Relaxed structures from a DFT study of interstitial Mo inside the layer in free-standing monolayer 2H-MoTe2

They can include metastable forms and reference structures, such as a clean host or a free molecule. Learned potentials proposed many of the starting structures, and made any amorphous part.

A slab (Mo37Te72, charge -1, net moment 1 μB), relaxed in HSE06:
109
Lattice="21.0747 0 0 -10.5374 18.2512 0 0 0 20" pbc="T T F"
Te -0.003 2.279 8.146
Te -1.737 5.305 8.112
Te 1.775 5.288 8.109
Te -6.917 14.148 8.148
Te 6.901 14.134 8.144
Te 5.09 17.136 8.125
Te -5.125 17.151 8.12
Te 7.008 2.017 8.213
Te 10.527 2.03 8.214
Te 14.02 1.97 8.186
Te 5.266 5.071 8.22
Te 8.788 5.067 8.22
Te 12.322 5.054 8.222
Te 7.042 8.108 8.204
Te 10.554 8.109 8.226
Te 14.06 8.1 8.202
Te -3.521 8.198 8.184
Te 0 8.223 8.22
Te 3.538 8.163 8.215
Te -5.259 11.148 8.216
Te 5.255 11.139 8.208
Te -1.75 11.187 8.191
Te 1.745 11.173 8.193
Te 8.772 11.155 8.22
Te 12.308 11.157 8.216
Te -3.466 14.164 8.2
Te -0.015 14.182 8.195
Te 3.444 14.153 8.21
Te -1.742 17.226 8.214
Te 1.695 17.207 8.204
Te 3.425 1.987 8.311
Te 17.655 1.983 8.316
Te 15.878 5.048 8.278
Te 10.531 14.221 8.277
Te -8.708 17.142 8.252
Te 8.665 17.134 8.267
Mo 10.522 0 10
Mo 1.428 0.891 10
Mo 19.637 0.889 10
Mo 15.722 2.943 10
Mo 5.274 3.046 10
Mo 8.764 3.03 10
Mo 12.297 3.011 10
Mo -1.659 3.477 10
Mo 1.691 3.463 10
Mo 3.512 6.133 10
Mo 7.023 6.09 10
Mo 10.553 6.068 10
Mo 14.067 6.095 10
Mo -3.403 6.229 10
Mo 0.036 6.195 10
Mo 5.296 9.128 10
Mo 8.777 9.119 10
Mo 12.326 9.125 10
Mo 15.802 9.126 10
Mo -1.784 9.206 10
Mo 1.772 9.185 10
Mo 3.483 12.14 10
Mo 10.541 12.131 10
Mo -6.992 12.173 10
Mo -3.486 12.161 10
Mo -0.004 12.174 10
Mo 6.98 12.159 10
Mo 8.567 15.038 10
Mo -8.588 15.061 10
Mo -5.179 15.185 10
Mo -1.741 15.188 10
Mo 1.702 15.183 10
Mo 5.169 15.168 10
Mo -6.752 18.003 10
Mo 6.708 18.014 10
Mo -3.498 18.229 10
Mo 3.441 18.183 10
Te 3.425 1.987 11.689
Te 17.655 1.983 11.685
Te 15.878 5.048 11.722
Te 10.531 14.221 11.723
Te -8.708 17.142 11.748
Te 8.665 17.133 11.734
Te 7.008 2.017 11.786
Te 10.527 2.03 11.786
Te 14.02 1.97 11.814
Te 5.266 5.071 11.78
Te 8.787 5.067 11.78
Te 12.322 5.054 11.778
Te 7.042 8.108 11.796
Te 10.554 8.109 11.774
Te 14.06 8.1 11.798
Te -3.521 8.198 11.816
Te 0 8.223 11.78
Te 3.538 8.163 11.785
Te -5.259 11.148 11.783
Te 5.255 11.139 11.791
Te -1.75 11.187 11.809
Te 1.745 11.173 11.806
Te 8.772 11.155 11.779
Te 12.308 11.157 11.784
Te -3.466 14.164 11.799
Te -0.015 14.182 11.805
Te 3.444 14.153 11.79
Te -1.742 17.226 11.786
Te 1.695 17.207 11.796
Te -0.002 2.279 11.854
Te -1.737 5.305 11.888
Te 1.775 5.288 11.891
Te -6.917 14.148 11.852
Te 6.901 14.133 11.855
Te 5.09 17.136 11.875
Te -5.126 17.151 11.88

A slab (Mo37Te72, charge -2, net moment 2 μB), relaxed in r2SCAN+rVV10:
109
Lattice="21.2375 0 0 -10.6187 18.3922 0 0 0 20" pbc="T T F"
Te -0.003 2.33 8.145
Te -1.774 5.352 8.095
Te 1.769 5.351 8.095
Te -5.185 17.269 8.107
Te 5.18 17.27 8.106
Te 7.065 1.983 8.201
Te 10.616 2.023 8.206
Te 14.166 1.984 8.199
Te 8.827 5.072 8.218
Te 12.406 5.072 8.218
Te 7.074 8.147 8.203
Te 10.617 8.134 8.21
Te 14.159 8.147 8.203
Te -3.558 8.26 8.186
Te -0.002 8.291 8.226
Te 3.554 8.26 8.187
Te -5.307 11.233 8.194
Te 5.303 11.233 8.194
Te 8.836 11.204 8.218
Te 12.398 11.204 8.218
Te -1.767 11.277 8.186
Te 1.763 11.277 8.186
Te 10.617 14.231 8.179
Te -7.041 14.263 8.203
Te -3.511 14.268 8.204
Te -0.002 14.293 8.187
Te 3.506 14.268 8.203
Te 7.037 14.264 8.204
Te -1.743 17.334 8.203
Te 1.739 17.335 8.204
Te 3.423 1.983 8.303
Te 17.809 1.985 8.304
Te 5.245 5.087 8.251
Te 15.989 5.086 8.253
Te -8.824 17.269 8.268
Te 8.82 17.27 8.268
Mo 1.42 0.911 10
Mo 19.812 0.911 10
Mo 5.33 2.996 10
Mo 8.834 3.016 10
Mo 12.399 3.015 10
Mo 15.899 2.994 10
Mo -1.701 3.522 10
Mo 1.697 3.521 10
Mo 7.058 6.118 10
Mo 10.616 6.087 10
Mo 14.175 6.118 10
Mo -0.002 6.23 10
Mo -3.463 6.262 10
Mo 3.46 6.261 10
Mo 5.321 9.209 10
Mo 8.841 9.153 10
Mo 12.392 9.152 10
Mo 15.912 9.208 10
Mo -1.805 9.281 10
Mo 1.801 9.281 10
Mo -7.044 12.23 10
Mo -3.53 12.24 10
Mo 3.527 12.24 10
Mo 7.039 12.23 10
Mo 10.617 12.22 10
Mo -0.002 12.277 10
Mo 8.849 15.153 10
Mo 12.386 15.153 10
Mo -5.248 15.307 10
Mo -1.744 15.293 10
Mo 1.74 15.292 10
Mo 5.242 15.308 10
Mo -6.815 18.131 10
Mo 6.81 18.131 10
Mo -3.521 18.305 10
Mo 3.518 18.308 10
Mo -0.003 18.373 10
Te 3.423 1.983 11.697
Te 17.809 1.985 11.696
Te 5.245 5.087 11.748
Te 15.989 5.086 11.747
Te -8.824 17.269 11.732
Te 8.819 17.269 11.731
Te 7.065 1.983 11.798
Te 10.616 2.023 11.793
Te 14.166 1.984 11.801
Te 8.827 5.072 11.782
Te 12.406 5.072 11.782
Te 7.074 8.147 11.797
Te 10.617 8.134 11.789
Te 14.159 8.147 11.797
Te -3.558 8.26 11.813
Te -0.002 8.291 11.774
Te 3.554 8.26 11.813
Te -5.307 11.233 11.805
Te 5.303 11.233 11.805
Te 8.836 11.204 11.781
Te 12.398 11.204 11.781
Te -1.767 11.277 11.813
Te 1.763 11.277 11.813
Te 10.617 14.231 11.82
Te -7.041 14.263 11.796
Te -3.511 14.268 11.795
Te -0.002 14.293 11.813
Te 3.506 14.268 11.796
Te 7.037 14.264 11.795
Te -1.743 17.334 11.797
Te 1.739 17.335 11.796
Te -0.002 2.33 11.855
Te -1.774 5.352 11.905
Te 1.769 5.352 11.905
Te -5.185 17.269 11.893
Te 5.181 17.27 11.893

A slab (Mo37Te72, charge -2, net moment 2 μB), relaxed in HSE06:
109
Lattice="21.0747 0 0 -10.5374 18.2512 0 0 0 20" pbc="T T F"
Te 0.001 2.284 8.13
Te -1.744 5.323 8.097
Te 1.747 5.323 8.097
Te -5.126 17.152 8.122
Te 5.127 17.153 8.122
Te 7.054 1.965 8.168
Te 10.536 2.018 8.219
Te 14.016 1.962 8.165
Te 8.761 5.043 8.223
Te 12.315 5.042 8.223
Te 7.023 8.093 8.204
Te 10.538 8.084 8.228
Te 14.053 8.093 8.203
Te -3.525 8.206 8.187
Te 0.001 8.248 8.236
Te 3.527 8.205 8.188
Te -5.259 11.148 8.209
Te 5.259 11.148 8.21
Te 8.768 11.136 8.224
Te 12.307 11.136 8.224
Te -1.75 11.201 8.191
Te 1.751 11.201 8.191
Te -6.954 14.155 8.189
Te -3.473 14.167 8.207
Te 0 14.189 8.195
Te 3.473 14.167 8.206
Te 6.952 14.155 8.188
Te 10.536 14.158 8.219
Te -1.722 17.206 8.209
Te 1.721 17.206 8.21
Te 3.416 2.014 8.325
Te 17.659 2.014 8.327
Te 5.201 5.044 8.285
Te 15.876 5.041 8.288
Te -8.721 17.153 8.277
Te 8.721 17.154 8.279
Mo 1.431 0.932 9.999
Mo 19.646 0.931 10
Mo 5.382 2.929 10
Mo 15.686 2.921 10
Mo 8.762 2.999 10
Mo 12.312 2.997 10
Mo -1.624 3.521 10
Mo 1.629 3.521 10
Mo 10.538 6.039 10
Mo 7.018 6.09 10
Mo 14.058 6.09 10
Mo -3.4 6.235 10
Mo 0.002 6.201 10
Mo 3.404 6.233 10
Mo 5.282 9.131 10
Mo 8.764 9.101 10
Mo 12.312 9.101 10
Mo 15.794 9.131 10
Mo -1.794 9.226 10
Mo 1.795 9.226 10
Mo 10.537 12.13 10
Mo -6.983 12.151 10
Mo -3.492 12.16 10
Mo 0 12.188 10
Mo 3.493 12.161 10
Mo 6.983 12.151 10
Mo 8.698 15.05 10
Mo 12.373 15.051 10
Mo -5.19 15.193 10
Mo -1.729 15.182 10
Mo 1.728 15.181 10
Mo 5.188 15.193 10
Mo -6.743 18.023 10
Mo 6.742 18.022 10
Mo -3.47 18.196 10
Mo -0.001 18.236 10
Mo 3.47 18.197 10
Te 3.416 2.013 11.675
Te 17.66 2.014 11.672
Te 5.201 5.044 11.715
Te 15.876 5.041 11.712
Te -8.722 17.153 11.723
Te 8.721 17.154 11.721
Te 7.054 1.965 11.832
Te 10.536 2.018 11.781
Te 14.016 1.962 11.835
Te 8.761 5.043 11.777
Te 12.315 5.042 11.776
Te 7.023 8.093 11.797
Te 10.538 8.084 11.771
Te 14.053 8.092 11.796
Te -3.526 8.206 11.813
Te 0.001 8.248 11.765
Te 3.527 8.205 11.813
Te -5.259 11.148 11.79
Te 5.259 11.148 11.791
Te 8.768 11.136 11.776
Te 12.307 11.135 11.776
Te -1.75 11.201 11.809
Te 1.751 11.201 11.809
Te -6.954 14.155 11.811
Te -3.474 14.167 11.793
Te 0 14.189 11.805
Te 3.473 14.167 11.794
Te 6.952 14.155 11.812
Te 10.536 14.158 11.781
Te -1.722 17.206 11.791
Te 1.721 17.206 11.79
Te 0.002 2.283 11.87
Te -1.744 5.323 11.903
Te 1.747 5.322 11.903
Te -5.127 17.153 11.878
Te 5.127 17.152 11.879

A slab (Mo37Te72, charge -2), relaxed in HSE06:
109
Lattice="21.0747 0 0 -10.5374 18.2512 0 0 0 20" pbc="T T F"
Te 0 2.286 8.13
Te -1.745 5.325 8.096
Te 1.746 5.325 8.097
Te -5.128 17.153 8.123
Te 5.129 17.153 8.123
Te 7.056 1.964 8.167
Te 10.538 2.018 8.219
Te 14.019 1.964 8.166
Te 8.76 5.043 8.224
Te 12.314 5.043 8.223
Te 7.022 8.094 8.203
Te 10.537 8.085 8.228
Te 14.053 8.093 8.203
Te -3.526 8.207 8.187
Te 3.527 8.207 8.187
Te 0.001 8.25 8.236
Te -5.26 11.15 8.209
Te 5.26 11.15 8.209
Te 8.768 11.137 8.225
Te 12.307 11.136 8.224
Te -1.751 11.203 8.191
Te 1.752 11.203 8.191
Te -6.956 14.157 8.189
Te -3.475 14.168 8.207
Te 0 14.19 8.195
Te 3.475 14.168 8.207
Te 6.957 14.158 8.189
Te 10.537 14.16 8.218
Te -1.722 17.206 8.209
Te 1.722 17.206 8.21
Te 3.414 2.015 8.326
Te 17.66 2.014 8.326
Te 5.2 5.043 8.287
Te 15.876 5.043 8.286
Te -8.724 17.157 8.277
Te 8.725 17.158 8.276
Mo 1.429 0.933 10
Mo 19.647 0.934 10
Mo 5.384 2.926 10
Mo 15.691 2.927 10
Mo 8.763 2.998 10
Mo 12.312 2.999 10
Mo -1.626 3.524 10
Mo 1.626 3.523 10
Mo 10.537 6.04 10
Mo 7.016 6.092 10
Mo 14.058 6.09 10
Mo -3.401 6.235 10
Mo 0 6.204 10
Mo 3.403 6.235 10
Mo 5.281 9.133 10
Mo 8.764 9.101 10
Mo 12.311 9.101 10
Mo 15.793 9.133 10
Mo -1.795 9.228 10
Mo 1.796 9.228 10
Mo 10.538 12.134 10
Mo -6.984 12.153 10
Mo -3.494 12.162 10
Mo 0 12.189 10
Mo 3.495 12.162 10
Mo 6.983 12.153 10
Mo 8.705 15.057 10
Mo 12.369 15.056 10
Mo -5.192 15.194 10
Mo -1.729 15.182 10
Mo 1.729 15.182 10
Mo 5.192 15.193 10
Mo -6.745 18.023 10
Mo 6.746 18.022 10
Mo -3.471 18.196 10
Mo 0 18.235 10
Mo 3.471 18.197 10
Te 3.414 2.014 11.675
Te 17.66 2.014 11.674
Te 5.2 5.043 11.714
Te 15.875 5.043 11.713
Te -8.725 17.157 11.723
Te 8.725 17.158 11.724
Te 7.056 1.964 11.833
Te 10.538 2.018 11.781
Te 14.019 1.964 11.833
Te 8.76 5.043 11.776
Te 12.314 5.043 11.777
Te 7.022 8.094 11.796
Te 10.537 8.085 11.772
Te 14.053 8.093 11.796
Te -3.526 8.207 11.812
Te 3.527 8.207 11.813
Te 0.001 8.25 11.764
Te -5.26 11.15 11.791
Te 5.26 11.149 11.791
Te 8.768 11.137 11.775
Te 12.307 11.136 11.775
Te -1.751 11.203 11.809
Te 1.752 11.203 11.809
Te -6.956 14.157 11.81
Te -3.475 14.168 11.793
Te 0 14.189 11.805
Te 3.475 14.168 11.794
Te 6.957 14.157 11.811
Te 10.537 14.16 11.782
Te -1.722 17.206 11.791
Te 1.722 17.206 11.791
Te 0 2.286 11.87
Te -1.745 5.325 11.904
Te 1.746 5.325 11.903
Te -5.128 17.153 11.878
Te 5.129 17.153 11.877

A slab (Mo37Te72, charge +1, net moment 1 μB), relaxed in HSE06:
109
Lattice="21.0747 0 0 -10.5374 18.2512 0 0 0 20" pbc="T T F"
Te -1.755 5.269 8.076
Te -8.607 17.137 8.077
Te 5.098 17.139 8.076
Te 3.549 2.009 8.214
Te 7.043 2.032 8.203
Te 10.521 2.032 8.203
Te 14.015 2.01 8.212
Te 1.758 5.11 8.214
Te 5.271 5.071 8.223
Te 8.782 5.076 8.207
Te 12.292 5.071 8.224
Te 15.804 5.11 8.211
Te 3.526 8.124 8.203
Te 7.031 8.109 8.207
Te 10.533 8.109 8.207
Te 14.038 8.125 8.203
Te -3.527 8.164 8.217
Te 0.017 8.166 8.215
Te 5.265 11.137 8.203
Te 12.3 11.137 8.203
Te -5.261 11.158 8.199
Te -1.755 11.171 8.201
Te 1.751 11.158 8.2
Te 8.782 11.151 8.224
Te -6.986 14.155 8.217
Te -3.496 14.187 8.201
Te -0.013 14.187 8.201
Te 3.476 14.156 8.217
Te 6.993 14.174 8.213
Te 10.572 14.174 8.212
Te -5.213 17.224 8.216
Te -1.755 17.23 8.2
Te 1.704 17.225 8.217
Te 0.058 2.06 8.252
Te 17.506 2.062 8.255
Te 8.783 17.171 8.254
Mo 7.059 0.008 10
Mo 10.505 0.009 9.999
Mo 19.321 1.014 10
Mo 5.291 3.023 10
Mo 12.273 3.022 10
Mo 1.842 3.091 10
Mo 8.782 3.051 10
Mo 15.719 3.094 10
Mo -1.752 3.491 10
Mo -3.481 6.128 9.999
Mo -0.032 6.133 10
Mo 3.508 6.112 10
Mo 7.032 6.087 10
Mo 10.531 6.088 10
Mo 14.057 6.113 10
Mo 5.278 9.121 10
Mo 8.782 9.118 10
Mo 12.286 9.121 10
Mo -1.754 9.164 9.999
Mo 1.781 9.151 9.999
Mo 15.783 9.151 9.999
Mo 3.504 12.135 9.999
Mo 14.061 12.134 9.999
Mo -3.507 12.17 9.999
Mo -0.003 12.171 9.999
Mo 6.998 12.159 10
Mo 10.567 12.159 10
Mo 8.783 15.108 10
Mo -8.726 15.213 10
Mo -5.234 15.191 9.999
Mo -1.754 15.205 9.999
Mo 1.725 15.191 9.999
Mo 5.214 15.214 10
Mo -10.146 18.028 10
Mo 6.639 18.027 10
Mo -6.998 18.199 10
Mo 3.49 18.202 10
Te 0.058 2.061 11.749
Te 17.506 2.063 11.745
Te 8.783 17.171 11.746
Te 3.549 2.009 11.787
Te 7.043 2.032 11.796
Te 10.521 2.032 11.797
Te 14.015 2.01 11.787
Te 1.758 5.11 11.786
Te 5.271 5.071 11.777
Te 8.782 5.076 11.793
Te 12.292 5.071 11.776
Te 15.804 5.11 11.788
Te 3.525 8.125 11.796
Te 7.031 8.109 11.793
Te 10.533 8.109 11.793
Te 14.039 8.125 11.796
Te -3.527 8.165 11.781
Te 0.017 8.166 11.783
Te 5.264 11.137 11.797
Te 12.3 11.137 11.796
Te -5.26 11.158 11.799
Te -1.755 11.171 11.796
Te 1.75 11.158 11.799
Te 8.782 11.151 11.776
Te -6.985 14.155 11.782
Te -3.496 14.187 11.796
Te -0.013 14.187 11.797
Te 3.476 14.156 11.783
Te 6.992 14.174 11.787
Te 10.572 14.173 11.788
Te -5.213 17.224 11.784
Te -1.755 17.229 11.799
Te 1.704 17.225 11.782
Te -1.756 5.27 11.923
Te -8.607 17.137 11.924
Te 5.098 17.139 11.923

A slab (Mo37Te72, charge -1, net moment 1 μB), relaxed in HSE06:
109
Lattice="21.0747 0 0 -10.5374 18.2512 0 0 0 20" pbc="T T F"
Te 0.003 2.294 8.139
Te -1.775 5.303 8.106
Te 1.733 5.321 8.109
Te -5.114 17.147 8.122
Te 5.148 17.159 8.114
Te 7.058 1.967 8.177
Te 10.549 2.027 8.212
Te 14.072 2.017 8.211
Te 8.749 5.048 8.224
Te 12.288 5.062 8.221
Te 15.81 5.072 8.218
Te 7.011 8.096 8.204
Te 10.519 8.095 8.218
Te 14.033 8.106 8.207
Te -3.543 8.171 8.218
Te -0.002 8.237 8.218
Te 3.52 8.206 8.186
Te -5.259 11.146 8.198
Te 8.762 11.139 8.221
Te 12.303 11.139 8.227
Te -1.751 11.184 8.196
Te 1.751 11.198 8.194
Te 5.258 11.153 8.205
Te -6.949 14.151 8.19
Te -3.463 14.16 8.212
Te 0.013 14.191 8.195
Te 3.48 14.17 8.201
Te 6.96 14.163 8.194
Te 10.542 14.153 8.212
Te -1.704 17.21 8.209
Te 1.751 17.229 8.218
Te 3.416 1.997 8.319
Te 17.659 1.999 8.313
Te 5.191 5.044 8.281
Te -8.71 17.146 8.275
Te 8.751 17.15 8.26
Mo 10.553 0.001 10
Mo 1.432 0.917 10
Mo 19.653 0.912 9.999
Mo 5.367 2.934 10
Mo 8.777 3.003 10
Mo 12.313 3.024 10
Mo 15.801 3.051 10
Mo -1.683 3.485 10
Mo 1.647 3.502 10
Mo -3.516 6.136 10
Mo 7.001 6.09 10
Mo 10.52 6.062 10
Mo 14.056 6.086 10
Mo -0.04 6.21 10
Mo 3.4 6.235 10
Mo 5.272 9.138 10
Mo 8.755 9.105 10
Mo 12.287 9.099 10
Mo 15.775 9.143 10
Mo -1.773 9.194 10
Mo 1.781 9.213 10
Mo -6.974 12.145 10
Mo -3.498 12.143 10
Mo 10.531 12.134 10
Mo 0.001 12.186 10
Mo 3.497 12.164 9.999
Mo 6.983 12.154 9.999
Mo 12.372 15.045 10
Mo 8.722 15.063 9.999
Mo -5.185 15.189 10
Mo -1.712 15.184 10
Mo 1.748 15.188 9.999
Mo 5.188 15.205 9.999
Mo -6.733 18.015 10
Mo 6.775 18 9.999
Mo -3.458 18.19 10
Mo 3.518 18.233 9.999
Te 3.416 1.997 11.682
Te 17.66 1.999 11.686
Te 5.191 5.044 11.719
Te -8.71 17.146 11.725
Te 8.752 17.15 11.738
Te 7.058 1.967 11.823
Te 10.549 2.027 11.787
Te 14.071 2.017 11.788
Te 8.749 5.048 11.776
Te 12.288 5.061 11.778
Te 15.81 5.072 11.782
Te 7.011 8.097 11.796
Te 10.518 8.096 11.782
Te 14.033 8.106 11.794
Te -3.543 8.171 11.782
Te -0.002 8.237 11.782
Te 3.521 8.207 11.814
Te -5.259 11.146 11.802
Te 8.762 11.139 11.778
Te 12.302 11.139 11.773
Te -1.75 11.184 11.804
Te 1.751 11.198 11.806
Te 5.258 11.153 11.793
Te -6.949 14.151 11.81
Te -3.462 14.16 11.788
Te 0.013 14.192 11.804
Te 3.48 14.17 11.798
Te 6.96 14.163 11.804
Te 10.542 14.153 11.787
Te -1.704 17.21 11.791
Te 1.751 17.229 11.781
Te 0.003 2.294 11.861
Te -1.775 5.302 11.894
Te 1.733 5.321 11.891
Te -5.113 17.147 11.879
Te 5.148 17.159 11.884

A slab (Mo37Te72, charge -2), relaxed in HSE06:
109
Lattice="21.0747 0 0 -10.5374 18.2512 0 0 0 20" pbc="T T F"
Te -1.775 5.314 8.111
Te 1.78 5.31 8.104
Te -5.138 17.147 8.116
Te 5.127 17.138 8.116
Te 6.997 2.013 8.215
Te 10.538 2.031 8.215
Te 14.079 2.002 8.221
Te -0.003 2.34 8.188
Te 5.225 5.069 8.238
Te 8.769 5.057 8.223
Te 12.315 5.054 8.222
Te 7.022 8.099 8.209
Te 10.541 8.09 8.215
Te 14.058 8.098 8.212
Te -3.524 8.213 8.188
Te -0.004 8.218 8.244
Te 3.525 8.201 8.199
Te 8.762 11.128 8.231
Te 12.314 11.128 8.227
Te -5.254 11.157 8.201
Te -1.748 11.202 8.189
Te 1.742 11.196 8.188
Te 5.25 11.151 8.2
Te 6.966 14.149 8.198
Te 10.535 14.121 8.195
Te -6.971 14.158 8.205
Te -3.477 14.17 8.206
Te -0.005 14.201 8.199
Te 3.47 14.165 8.213
Te -1.738 17.231 8.215
Te 1.725 17.226 8.209
Te 17.66 1.945 8.296
Te 3.415 1.956 8.3
Te 15.867 5.068 8.25
Te -8.758 17.123 8.284
Te 8.74 17.116 8.289
Mo 10.535 0.005 10
Mo 1.419 0.9 10
Mo 19.655 0.895 10
Mo 5.247 3.015 10
Mo 8.766 3.021 10
Mo 12.307 3.021 10
Mo 15.836 3 10
Mo -1.773 3.475 10
Mo 1.762 3.481 10
Mo 7.006 6.083 10
Mo 10.543 6.063 10
Mo 14.073 6.082 10
Mo -3.453 6.239 10
Mo 0.01 6.164 10
Mo 3.473 6.208 10
Mo -5.273 9.149 10
Mo 5.28 9.146 10
Mo 8.775 9.088 10
Mo 12.303 9.093 10
Mo -1.793 9.226 10
Mo 1.782 9.22 10
Mo -6.972 12.145 10
Mo 3.486 12.148 10
Mo 6.965 12.143 10
Mo 10.54 12.127 10
Mo -3.491 12.16 10
Mo -0.001 12.191 10
Mo 8.75 15.012 10
Mo 12.312 15.025 10
Mo -5.192 15.196 10
Mo -1.74 15.195 10
Mo 1.725 15.198 10
Mo 5.197 15.187 10
Mo -6.765 17.99 10
Mo 6.747 17.994 10
Mo -3.501 18.216 10
Mo 3.485 18.193 10
Te 17.66 1.945 11.705
Te 3.415 1.956 11.701
Te 15.867 5.068 11.75
Te -8.758 17.123 11.716
Te 8.74 17.116 11.711
Te 6.997 2.013 11.785
Te 10.538 2.031 11.786
Te 14.079 2.002 11.779
Te -0.003 2.34 11.813
Te 5.225 5.069 11.762
Te 8.769 5.057 11.777
Te 12.315 5.054 11.778
Te 7.022 8.099 11.791
Te 10.541 8.09 11.786
Te 14.058 8.098 11.789
Te -3.524 8.213 11.812
Te -0.004 8.218 11.756
Te 3.525 8.201 11.801
Te 8.762 11.128 11.769
Te 12.314 11.128 11.773
Te -5.254 11.157 11.799
Te -1.748 11.202 11.811
Te 1.742 11.196 11.812
Te 5.25 11.151 11.8
Te 6.966 14.149 11.802
Te 10.535 14.121 11.805
Te -6.971 14.158 11.795
Te -3.477 14.17 11.794
Te -0.005 14.201 11.801
Te 3.47 14.165 11.787
Te -1.738 17.231 11.785
Te 1.725 17.226 11.791
Te -1.775 5.314 11.89
Te 1.78 5.31 11.896
Te -5.138 17.147 11.884
Te 5.126 17.138 11.884

A slab (Mo37Te72, charge -2, net moment 2 μB), relaxed in HSE06:
109
Lattice="21.0747 0 0 -10.5374 18.2512 0 0 0 20" pbc="T T F"
Te 0.009 2.281 8.143
Te -1.726 5.314 8.1
Te 1.775 5.301 8.11
Te -5.154 17.15 8.115
Te 5.094 17.105 8.112
Te 14.037 1.95 8.197
Te 7.004 2.007 8.214
Te 10.531 2.012 8.21
Te 8.793 5.05 8.226
Te 12.338 5.033 8.228
Te 5.264 5.063 8.218
Te 7.042 8.096 8.21
Te 10.559 8.085 8.217
Te 14.068 8.087 8.208
Te -3.519 8.198 8.188
Te 0 8.231 8.212
Te 3.539 8.166 8.218
Te -5.26 11.146 8.203
Te 5.254 11.136 8.198
Te 8.771 11.13 8.228
Te 12.312 11.132 8.224
Te -1.757 11.188 8.195
Te 1.741 11.172 8.196
Te 3.445 14.138 8.208
Te 6.94 14.139 8.192
Te -6.964 14.157 8.196
Te -3.486 14.16 8.202
Te -0.024 14.179 8.194
Te 10.523 14.151 8.215
Te -1.757 17.217 8.22
Te 1.694 17.193 8.207
Te 17.653 1.906 8.334
Te 3.415 1.99 8.314
Te 15.898 5.038 8.27
Te -8.762 17.141 8.262
Te 8.696 17.145 8.268
Mo 1.422 0.907 10
Mo 19.628 0.929 10
Mo 5.276 3.041 10
Mo 8.769 3.009 10
Mo 12.296 2.986 10
Mo 15.742 2.951 10
Mo -1.671 3.525 10
Mo 1.694 3.486 10
Mo 3.522 6.139 10
Mo 7.021 6.074 10
Mo 10.563 6.054 10
Mo 14.09 6.077 10
Mo -3.401 6.23 10
Mo 0.043 6.22 10
Mo -5.271 9.139 10
Mo 5.297 9.135 10
Mo 8.791 9.089 10
Mo 12.318 9.095 10
Mo -1.778 9.205 10
Mo 1.766 9.186 10
Mo -6.98 12.146 10
Mo 3.486 12.127 10
Mo 6.97 12.13 10
Mo 10.541 12.127 10
Mo -3.503 12.155 10
Mo -0.01 12.177 10
Mo 8.69 15.039 10
Mo 12.349 15.054 10
Mo -5.19 15.196 10
Mo -1.754 15.176 10
Mo 1.698 15.167 10
Mo 5.16 15.154 10
Mo -6.78 17.986 10
Mo 6.689 17.964 10
Mo 3.448 18.148 10
Mo -3.522 18.222 10
Mo -0.022 18.239 10
Te 17.653 1.906 11.666
Te 3.415 1.99 11.687
Te 15.898 5.038 11.73
Te -8.762 17.141 11.738
Te 8.696 17.145 11.732
Te 14.037 1.95 11.803
Te 7.004 2.007 11.786
Te 10.531 2.012 11.79
Te 8.793 5.05 11.774
Te 12.338 5.033 11.772
Te 5.264 5.063 11.782
Te 7.042 8.096 11.79
Te 10.559 8.085 11.782
Te 14.068 8.087 11.792
Te -3.519 8.198 11.812
Te 0 8.231 11.788
Te 3.539 8.167 11.782
Te -5.261 11.146 11.797
Te 5.254 11.136 11.801
Te 8.771 11.13 11.772
Te 12.312 11.132 11.775
Te -1.757 11.188 11.805
Te 1.741 11.172 11.804
Te 3.445 14.138 11.792
Te 6.94 14.139 11.808
Te -6.964 14.157 11.804
Te -3.486 14.16 11.798
Te -0.024 14.179 11.806
Te 10.523 14.151 11.785
Te -1.757 17.217 11.78
Te 1.694 17.192 11.793
Te 0.009 2.281 11.857
Te -1.726 5.314 11.9
Te 1.775 5.301 11.891
Te -5.154 17.15 11.886
Te 5.094 17.105 11.888
